Relaxed surfaces of Y2O3 (C2/m)

Miller indices refer to the conventional cell with roughly a = 13.9 Å, b = 3.5 Å, c = 8.6 Å, beta = 100.3°. A slab's termination, or an adsorbate's site, needn't be the most stable one. Unless it was free, the lattice is the bulk crystal's, which may come from another functional.

A (20-1) slab (18 O and 12 Y atoms), relaxed in r2SCAN+rVV10:
30
Lattice="3.4833 0 0 1.7416 10.0545 0 0 0 25.821" pbc="T T F"
O 3.483 1.208 7.747
O 3.483 7.919 7.716
Y 1.742 9.066 8.359
Y 1.742 2.212 8.564
O 1.742 4.574 8.636
Y 3.483 5.965 8.822
O 1.742 0.078 9.939
O 1.742 7.364 9.879
O 3.483 2.784 10.177
O 3.483 5.493 11.121
Y 1.742 4.07 11.267
Y 3.483 0.921 11.402
Y 3.483 7.797 11.408
O 1.742 8.969 12.232
O 1.742 1.923 12.346
O 1.742 4.378 13.475
O 3.483 7.387 13.589
Y 3.483 5.381 14.419
Y 1.742 8.558 14.413
Y 1.742 2.232 14.554
O 3.483 0.808 14.7
O 3.483 3.517 15.644
O 1.742 6.223 15.882
O 3.483 8.992 15.942
Y 3.483 0.337 16.999
O 1.742 1.728 17.185
Y 1.742 4.089 17.257
Y 3.483 7.289 17.462
O 3.483 5.093 18.074
O 1.742 8.437 18.105

A (401) slab (36 O and 24 Y atoms), relaxed in r2SCAN+rVV10:
60
Lattice="3.4833 0 0 -1.7416 19.6251 0 0 0 26.9595" pbc="T T F"
O 0 17.509 7.966
O 0 4.239 8.122
O 1.742 11.05 8.427
O 0 14.539 8.411
Y 1.742 16.29 8.584
Y 1.742 3.269 8.949
Y 0 9.827 8.879
O 1.742 8.051 8.991
Y 0 6.298 9.176
Y 1.742 13.158 9.183
O 0 1.322 9.292
Y 0 19.241 9.271
O 1.742 5.236 9.919
O 1.742 18.091 9.947
O 0 12.576 10.5
O 1.742 15.2 10.705
O 0 9.597 10.989
O 1.742 2.928 11.24
O 0 6.762 11.373
Y 0 1.637 11.668
Y 1.742 8.303 11.699
O 0 19.589 11.788
Y 0 14.523 11.915
Y 1.742 5.099 12.127
Y 1.742 17.765 12.08
Y 0 11.344 12.385
O 1.742 12.911 12.709
O 0 16.639 12.684
O 1.742 10.066 13.105
O 0 4.523 13.351
O 1.742 7.049 13.608
O 0 1.506 13.855
O 0 14.558 14.275
O 1.742 18.287 14.251
Y 1.742 0.228 14.575
Y 0 6.473 14.833
Y 1.742 13.432 14.879
Y 0 16.674 15.044
O 0 11.608 15.172
Y 0 3.269 15.26
Y 1.742 9.935 15.291
O 1.742 4.81 15.587
O 0 8.645 15.72
O 1.742 1.975 15.97
O 1.742 15.998 16.255
O 0 18.621 16.459
O 0 6.337 17.041
O 1.742 13.106 17.012
O 1.742 10.25 17.667
Y 0 11.956 17.688
Y 1.742 5.274 17.783
Y 1.742 18.039 17.777
O 0 3.522 17.968
Y 0 8.304 18.011
Y 1.742 1.745 18.081
Y 1.742 14.907 18.375
O 0 0.522 18.532
O 0 16.658 18.549
O 1.742 7.333 18.837
O 0 13.688 18.993

A (11-2) slab (36 O and 24 Y atoms), relaxed in r2SCAN+rVV10:
60
Lattice="7.1564 0 0 -3.1546 10.6009 0 0 0 25.8567" pbc="T T F"
O 2.711 5.973 7.981
O 1.545 2.287 8.11
O -2.685 9.42 8.151
Y 2.693 8.117 8.52
Y -0.112 0.901 8.625
Y 1.211 4.429 8.648
O 1.833 10.589 8.752
O 5.674 3.04 8.973
Y 3.509 1.749 9.105
Y 4.64 5.231 9.119
O -0.457 6.216 9.051
Y -1.087 8.517 9.394
O 3.058 3.857 9.689
O 4.213 7.333 9.799
O -0.688 10.593 10.117
O 1.297 8.143 10.245
O 6.812 0.885 10.775
O 0.688 4.252 10.817
Y 1.635 10.203 11.113
Y 6.133 2.929 11.244
Y 0.255 6.374 11.323
O 4.125 1.921 11.405
O 5.004 5.095 11.557
O -1.208 8.23 11.732
Y 2.631 3.789 11.827
Y 3.906 7.277 11.937
Y 1.299 0.012 12.025
O 2.215 5.955 12.311
O 3.306 9.33 12.378
O 1.63 2.044 12.841
O 0.44 10.177 13.016
O 5.921 2.891 13.479
O -0.145 6.266 13.546
Y 3.925 1.608 13.832
Y 5.321 4.944 13.92
Y -0.561 8.432 14.03
O 3.278 3.991 14.125
O 4.223 7.126 14.299
Y 1.816 5.847 14.534
O -2.055 10.3 14.451
Y 3.094 9.292 14.613
Y 0.435 2.018 14.744
O 1.382 7.969 15.04
O 5.57 0.735 15.082
O 0.773 4.078 15.612
O 2.758 1.628 15.739
O 5.013 4.888 16.058
O -0.988 8.364 16.167
Y 3.157 3.704 16.463
Y 4.586 6.99 16.738
O 2.527 6.005 16.806
Y -1.439 10.472 16.752
O 3.552 9.181 16.884
O 0.237 1.632 17.105
Y 5.337 0.719 17.232
Y 0.859 7.792 17.209
Y -0.623 4.104 17.336
O 4.755 2.801 17.706
O 0.525 9.934 17.747
O -0.641 6.248 17.876

A (110) slab (36 O and 24 Y atoms), relaxed in r2SCAN+rVV10:
60
Lattice="7.1564 0 0 -1.4592 8.4658 0 0 0 29.6647" pbc="T T F"
O 4.467 6.191 8.055
Y -0.638 6.961 8.527
O 2.413 0.002 8.552
O 1.325 5.698 8.78
Y 2.768 7.253 9.041
Y 4.406 4.454 9.413
O 6.027 3.004 9.604
O 5.552 8.388 9.997
O 6.159 5.578 10.151
Y 0.713 4.208 10.253
Y 1.982 1.029 10.429
O 2.835 3.17 10.442
O 3.979 0.147 10.823
O 3.513 5.936 10.996
Y 5.736 1.486 11.104
Y 5.519 6.852 11.754
O 0.521 2.251 11.93
O 0.172 8.048 12.108
O 1.082 5.108 12.239
Y 2.135 7.157 12.53
Y 3.278 4.138 12.659
O 4.972 2.676 12.836
O 4.358 8.223 13.176
O 5.228 5.303 13.303
Y -0.223 3.893 13.576
Y 1.138 0.955 13.813
O 2.267 2.883 14.164
O 1.63 8.447 14.29
O 2.698 5.755 14.479
Y 4.745 1.343 14.577
Y 4.718 6.538 15.087
O 6.765 2.126 15.186
O -0.783 7.9 15.374
O 0.04 4.998 15.501
Y 1.168 6.926 15.852
Y 2.529 3.988 16.089
O 4.235 2.578 16.362
O 3.646 8.125 16.489
O 4.49 5.205 16.829
Y 6.184 3.743 17.006
Y 0.172 0.724 17.134
O 1.224 2.773 17.425
O 0.675 8.299 17.557
O 1.785 5.63 17.734
Y 3.944 1.03 17.911
Y 3.727 6.395 18.561
O 5.949 1.945 18.669
O 5.483 7.734 18.841
O -0.529 4.711 19.222
Y 0.324 6.852 19.236
Y 1.593 3.674 19.412
O 3.304 2.303 19.513
O 2.452 7.959 19.668
O 3.436 4.878 20.061
Y 5.056 3.427 20.252
Y 6.695 0.629 20.624
O 0.981 2.184 20.885
Y 2.945 0.921 21.138
O -0.106 7.88 21.113
O 4.995 1.69 21.61

A (11-3) slab (45 O and 30 Y atoms), relaxed in r2SCAN+rVV10:
75
Lattice="7.1564 0 0 3.154 12.922 0 0 0 25.5899" pbc="T T F"
O 1.572 2.812 7.725
Y 6.418 9.111 7.948
O 6.964 6.825 7.977
O 4.425 8.11 8.049
O 6.639 11.206 8.039
Y 8.086 4.867 8.061
Y 4.894 6.01 8.343
O 3.464 12.442 8.393
O 6.01 3.974 8.482
Y 7.157 1.598 8.674
O 3.052 4.897 8.74
Y 3.488 2.575 8.837
O 5.001 0.963 8.981
O 8.485 9.114 9.03
Y 8.693 11.412 9.031
Y 5.224 11.848 9.62
O 2.234 1.136 10.02
Y 3.628 8.661 10.036
O 5.829 9.354 10.097
O 7.909 5.293 10.17
Y 7.465 7.507 10.251
O 3.302 10.752 10.434
O 5.035 6.292 10.517
O 6.797 2.109 10.78
Y 6.166 4.166 10.861
O 7.503 11.716 10.864
O 4.096 3.261 10.968
Y 2.735 5.152 11.086
O 2.29 7.333 11.149
Y 4.825 0.904 11.312
Y 1.345 1.451 12.034
Y 6.499 10.156 12.225
O 5.102 12.071 12.312
O 7.033 7.916 12.355
O 1.663 3.63 12.486
O 6.507 0.259 12.646
Y 3.153 11.023 12.596
O 4.189 8.94 12.795
O 5.874 4.699 12.944
Y 5.225 6.857 12.994
O 3.562 1.328 13.104
O 8.502 9.964 13.235
O 3.277 5.809 13.278
Y 9.037 7.724 13.365
Y 3.88 3.507 13.556
Y 7.556 4.055 14.278
O 6.088 10.547 14.441
Y 5.644 12.728 14.504
O 1.129 1.697 14.622
Y 6.215 0.792 14.729
O 8.032 6.164 14.726
O 5.584 2.849 14.81
O 3.344 11.588 15.073
O 5.077 7.128 15.156
Y 8.071 10.374 15.339
O 7.626 12.587 15.42
O 2.55 8.526 15.493
O 2.991 3.822 15.57
Y 4.75 9.22 15.554
Y 3.155 6.032 15.97
O 7.38 3.996 16.609
Y 6.842 6.468 16.559
O 7.05 8.766 16.56
O 2.172 0.061 16.85
Y 1.737 2.383 16.753
Y 5.224 3.36 16.916
O 6.371 0.985 17.108
O 4.914 5.438 17.197
Y 3.484 11.87 17.247
Y 4.295 0.091 17.529
O 3.954 9.77 17.541
O 1.74 6.674 17.551
Y 9.117 8.769 17.642
O 8.571 11.056 17.613
O 3.653 2.147 17.864

A (312) slab (45 O and 30 Y atoms), relaxed in r2SCAN+rVV10:
75
Lattice="8.6879 0 0 2.9877 10.6492 0 0 0 26.1272" pbc="T T F"
O 10.349 8.913 7.719
O 2.903 5.001 7.838
O 8.766 5.053 7.981
Y 10.14 6.758 8.004
Y 1.445 3.331 8.313
O 4.069 0.589 8.461
Y 5.031 2.468 8.467
O 6.669 1.209 8.728
O 1.025 0.958 8.931
Y 8.743 9.867 8.971
Y 3.378 9.427 9.051
O 5.94 6.729 9.506
Y 4.214 5.495 9.613
O 2.856 7.25 9.622
O 3.162 3.008 9.684
O 8.637 7.522 9.693
O 5.95 3.837 9.944
Y 7.717 5.336 9.894
O 9.065 3.5 10.144
Y 2.887 0.8 10.382
Y 8.053 1.608 10.369
O 4.872 9.441 10.674
O 10.575 9.859 10.696
O 7.584 10.013 10.88
Y 6.558 8.045 11.15
Y 10.167 7.529 11.362
Y 2.017 3.687 11.747
O 3.695 5.157 11.703
O 9.353 5.547 11.706
O 1.043 1.372 11.897
O 6.86 1.812 12.195
O 3.89 2.043 12.238
Y 5.545 3.611 12.246
O 6.441 5.852 12.171
Y 8.859 10.553 12.587
Y 3.885 9.827 12.687
O 2.863 7.85 13.003
O 8.533 8.113 13.064
O 5.516 8.376 13.124
Y 4.494 6.399 13.44
Y 8.208 5.673 13.54
Y 8.535 1.966 13.881
O 1.502 3.533 13.889
O 7.219 3.764 13.932
O 10.626 10.373 13.956
O 4.348 4.204 14.23
O 4.726 0.029 14.422
O 1.696 0.419 14.425
Y 3.374 1.889 14.38
Y 6.9 8.696 14.766
Y 10.509 8.181 14.978
O 9.482 6.212 15.248
O 6.491 6.366 15.432
O 3.507 6.784 15.453
Y 2.504 4.776 15.745
Y 6.026 3.968 15.759
O 5.014 2.076 15.984
Y 6.362 0.24 16.233
O 8.129 1.739 16.184
O 2.229 2.568 16.443
O 8.43 8.703 16.435
Y 1.177 0.081 16.514
O 5.523 8.976 16.505
O 11.127 9.496 16.621
Y 5.001 6.798 17.076
O 4.366 4.618 17.196
Y 8.324 6.358 17.156
O 7.41 4.368 17.399
Y 9.048 3.108 17.66
O 10.01 4.987 17.666
Y 3.946 2.246 17.814
O 5.313 0.523 18.146
Y 6.926 9.468 18.123
O 2.488 0.576 18.289
O 6.718 7.313 18.408

A (511) slab (54 O and 36 Y atoms), relaxed in r2SCAN+rVV10:
90
Lattice="9.2699 0 0 -2.1457 10.9274 0 0 0 27.3293" pbc="T T F"
O 1.615 6.755 7.6
O 7.087 0.753 7.946
Y 0.143 8.326 7.858
O 4.285 8.962 8.234
O 0.714 2.833 8.349
Y 2.972 10.92 8.391
Y 0.754 5.07 8.739
O -1.301 9.866 8.741
Y 7.891 2.487 8.843
O 3.68 1.578 8.915
Y 3.468 7.081 8.883
O 4.904 5.477 8.959
O -0.769 6.942 9.135
O 1.474 9.287 9.193
Y 5.792 10.064 9.275
Y 1.689 1.008 9.508
O 6.1 3.123 10.023
Y 3.901 3.567 10.149
O -0.781 4.33 10.062
O 2.27 5.294 10.189
Y 6.579 5.345 10.318
O 3.765 10.836 10.377
O 8.573 1.307 10.611
Y -0.793 8.401 10.855
O 3.612 7.809 10.995
O 2.092 2.5 11.106
O 6.462 9.243 11.228
Y 2.263 9.483 11.311
O -0.113 10.606 11.432
Y 6.302 1.615 11.685
Y 0.168 3.289 11.769
O 4.768 5.454 11.82
O 7.342 6.787 11.85
O 4.487 2.648 12.258
Y 2.497 6.182 12.258
O 0.917 7.892 12.263
Y 5.365 7.673 12.466
Y 7.087 10.786 12.737
Y 2.877 1.296 12.899
O 7.34 3.694 12.887
O 0.818 4.918 13.065
O 2.453 10.763 13.077
O 7.344 0.818 13.402
O 0.665 1.988 13.555
Y 5.136 4.245 13.636
Y -1.101 5.83 13.693
O 3.37 8.088 13.774
O 5.961 9.257 13.927
O 3.216 5.158 14.264
O -0.564 10.24 14.252
O 5.964 6.381 14.442
Y 1.157 8.779 14.43
Y 4.071 10.217 14.592
Y 7.939 2.402 14.863
O 3.117 2.183 15.066
Y 1.537 3.893 15.072
O -0.452 7.427 15.071
O 5.963 3.288 15.479
O -0.734 4.621 15.509
Y 3.866 6.787 15.56
Y 7.002 8.46 15.644
O 2.001 10.397 15.898
Y 1.772 0.592 16.018
O 6.842 0.833 16.101
O 1.942 7.576 16.223
O 0.422 2.267 16.334
Y 4.827 1.675 16.475
O 4.731 8.768 16.718
Y 6.726 4.731 17.011
O -1.877 10.167 16.952
O 1.764 4.781 17.14
Y 0.133 6.508 17.18
O 4.815 5.745 17.268
O 7.205 6.953 17.306
Y 2.346 9.067 17.821
Y 7.513 0.012 18.054
O 2.56 0.789 18.137
O 4.804 3.133 18.194
Y 0.566 2.995 18.446
O -0.869 4.598 18.371
O 0.354 8.497 18.415
Y 5.414 7.588 18.486
O 5.336 0.209 18.589
Y 3.281 5.005 18.59
Y -1.083 10.083 18.938
O 3.32 7.243 18.98
O 9.019 1.113 19.096
O 6.217 9.322 19.383
Y 3.892 1.749 19.471
O 2.419 3.32 19.73

A (31-2) slab (45 O and 30 Y atoms), relaxed in r2SCAN+rVV10:
75
Lattice="8.6879 0 0 3.2963 9.6572 0 0 0 27.1516" pbc="T T F"
Y 5.635 4.031 7.79
O 7.192 5.398 8.021
O 4.468 5.846 8.105
Y 2.671 7.323 8.275
O 10.146 9.084 8.357
O 10.426 5.416 8.543
O 7.258 8.984 8.831
Y 6.185 7.144 8.89
O 4.3 8.89 8.934
Y 8.223 0.998 8.991
O 7.031 2.868 8.996
O 4.275 3.093 9.239
Y 3.028 1.138 9.507
O 1.124 2.436 9.544
Y 8.72 4.623 9.502
Y 3.422 4.978 10.128
Y 8.954 8.647 10.223
O 7.947 6.589 10.543
O 10.947 7.285 10.48
O 5.06 6.656 10.694
O 4.67 0.849 10.969
Y 5.955 2.6 10.998
O 7.643 0.714 11.078
Y 4.028 8.461 11.278
O 2.022 0.553 11.386
O 1.671 4.54 11.385
O 4.823 4.29 11.778
Y 0.894 2.475 11.876
O 7.627 3.835 11.863
Y 6.509 5.933 12.19
Y 10.05 6.45 12.507
O 8.76 8.457 12.734
Y 3.643 0.34 12.879
O 2.937 8.091 13.13
O 5.97 7.895 13.237
Y 7.071 0.231 13.41
O 2.534 2.241 13.395
O 5.546 2.015 13.576
Y 4.021 3.799 13.741
O 8.557 1.789 13.757
O 8.418 5.792 13.914
O 2.763 5.596 14.021
Y 7.448 3.69 14.272
O 5.627 5.23 14.418
Y 4.337 7.237 14.645
Y 7.879 7.754 14.962
O 3.464 0.195 15.289
Y 1.509 1.555 15.275
O 9.565 9.397 15.374
O 9.07 3.477 15.766
O 4.029 9.147 15.766
Y 10.36 5.226 15.873
O 3.448 3.316 16.074
Y 5.136 1.43 16.154
O 6.422 3.18 16.183
O 9.328 7.031 16.458
O 6.44 7.098 16.609
O 3.441 6.402 16.672
Y 5.434 5.04 16.929
Y 10.965 8.708 17.023
O 1.279 1.593 17.608
Y 8.064 2.891 17.645
Y 5.667 9.064 17.65
O 6.816 0.936 17.913
O 4.061 1.162 18.156
Y 2.868 3.032 18.16
O 10.088 4.797 18.218
O 7.129 4.703 18.321
Y 8.203 6.542 18.262
O 3.961 8.271 18.608
O 4.242 4.603 18.794
Y 3.029 6.364 18.877
O 9.92 7.841 19.046
O 7.195 8.289 19.13
Y 5.457 -0.001 19.362
